Relaxed point defects in Rh17S15 (Pm-3m)

Each is one defect in a periodic cell, named by the atoms that it adds and removes. Nearby atoms may have rearranged, and its site needn't be the most stable one. Unless it was free, the lattice is the bulk crystal's, which may come from another functional.

One interstitial S atom (Rh34S31), relaxed in r2SCAN with the lattice free:
65
Lattice="9.9884 0 0 0 9.9884 0 0 0 9.9884" pbc="T T T"
Rh 3.545 1.409 1.406
Rh 6.412 1.409 1.406
Rh 1.411 3.543 1.406
Rh 8.546 3.543 1.406
Rh 1.411 6.409 1.406
Rh 8.546 6.409 1.406
Rh 3.545 8.543 1.406
Rh 6.412 8.543 1.406
S 9.973 9.97 2.342
Rh 4.979 4.976 2.541
S 4.979 2.66 2.658
S 2.663 4.976 2.658
S 7.294 4.976 2.658
S 4.979 7.292 2.658
S 9.973 3.274 3.271
S 9.973 6.678 3.271
S 3.277 9.97 3.271
S 6.681 9.97 3.271
Rh 1.411 1.409 3.54
Rh 8.546 1.409 3.54
Rh 1.411 8.543 3.54
Rh 8.546 8.543 3.54
Rh 4.979 2.544 4.973
S 2.663 2.66 4.973
S 7.294 2.66 4.973
Rh 2.546 4.976 4.973
S 4.979 4.976 4.973
Rh 7.411 4.976 4.973
Rh 9.973 4.976 4.973
S 2.663 7.292 4.973
S 7.294 7.292 4.973
Rh 4.979 7.408 4.973
Rh 4.979 9.97 4.973
Rh 1.411 1.409 6.407
Rh 8.546 1.409 6.407
Rh 1.411 8.543 6.407
Rh 8.546 8.543 6.407
S 9.973 3.274 6.675
S 9.973 6.678 6.675
S 3.277 9.97 6.675
S 6.681 9.97 6.675
S 4.979 2.66 7.289
S 2.663 4.976 7.289
S 7.294 4.976 7.289
S 4.979 7.292 7.289
Rh 4.979 4.976 7.406
S 9.973 9.97 7.605
Rh 3.545 1.409 8.54
Rh 6.412 1.409 8.54
Rh 1.411 3.543 8.54
Rh 8.546 3.543 8.54
Rh 1.411 6.409 8.54
Rh 8.546 6.409 8.54
Rh 3.545 8.543 8.54
Rh 6.412 8.543 8.54
S 9.973 2.345 9.967
S 3.277 3.274 9.967
S 6.681 3.274 9.967
Rh 4.979 4.976 9.967
S 3.277 6.678 9.967
S 6.681 6.678 9.967
S 9.973 7.608 9.967
S 2.347 9.97 9.967
S 7.61 9.97 9.967
Rh 9.973 9.97 9.967
